Relaxed crystal structures

Na2CuSiO4 (P42/m), relaxed in r2SCAN:
{"group": "P4_2/m", "cell": {"a": 4.637, "c": 9.184}, "sites": [["Na", "2c", 0, 0.5, 0], ["Na", "2f", 0.5, 0.5, 0.25], ["Cu", "2d", 0, 0.5, 0.5], ["Si", "2e", 0, 0, 0.25], ["O", "8k", 0.2405, 0.1578, 0.1465]]}

Na2CuSiO4 (Pc), relaxed in r2SCAN:
{"group": "Pn", "cell": {"a": 7.167, "b": 5.335, "c": 5.13, "beta": 91.81}, "sites": [["Na", "2a", 0.125, 0.21, 0.495], ["Na", "2a", 0.8734, 0.2748, 0.9888], ["Cu", "2a", 0.1251, 0.7879, 0.0127], ["Si", "2a", 0.8702, 0.686, 0.5109], ["O", "2a", 0.0534, 0.808, 0.3769], ["O", "2a", 0.9033, 0.6724, 0.8286], ["O", "2a", 0.1828, 0.1491, 0.9481], ["O", "2a", 0.8403, 0.3977, 0.4024]]}

Cu3O2 (I-42d), relaxed in r2SCAN:
{"group": "I-42d", "cell": {"a": 7.177, "c": 5.305}, "sites": [["Cu", "4a", 0, 0, 0], ["Cu", "8d", 0.284, 0.25, 0.125], ["O", "8d", 0.9209, 0.25, 0.125]]}

CuO (I41/acd), relaxed in r2SCAN:
{"group": "I4_1/acd", "origin": 2, "cell": {"a": 6.346, "c": 7.724}, "sites": [["Cu", "16c", 0, 0, 0], ["O", "16e", 0.0629, 0, 0.25]]}

Cu2SiO4 (I41/a), relaxed in BEEF-vdW:
{"group": "I4_1/a", "origin": 2, "cell": {"a": 9.554, "c": 3.641}, "sites": [["Cu", "8c", 0, 0, 0], ["Si", "4b", 0, 0.25, 0.625], ["O", "16f", 0.0908, 0.1326, 0.3894]]}

Cu3O4 (P21/c), relaxed in HSE06:
{"group": "P2_1/c", "cell": {"a": 3.419, "b": 8.402, "c": 5.215, "beta": 105.28}, "sites": [["Cu", "2a", 0, 0, 0], ["Cu", "4e", 0.6949, 0.1427, 0.4438], ["O", "4e", 0.4497, 0.9578, 0.2719], ["O", "4e", 0.9271, 0.1879, 0.1619]]}
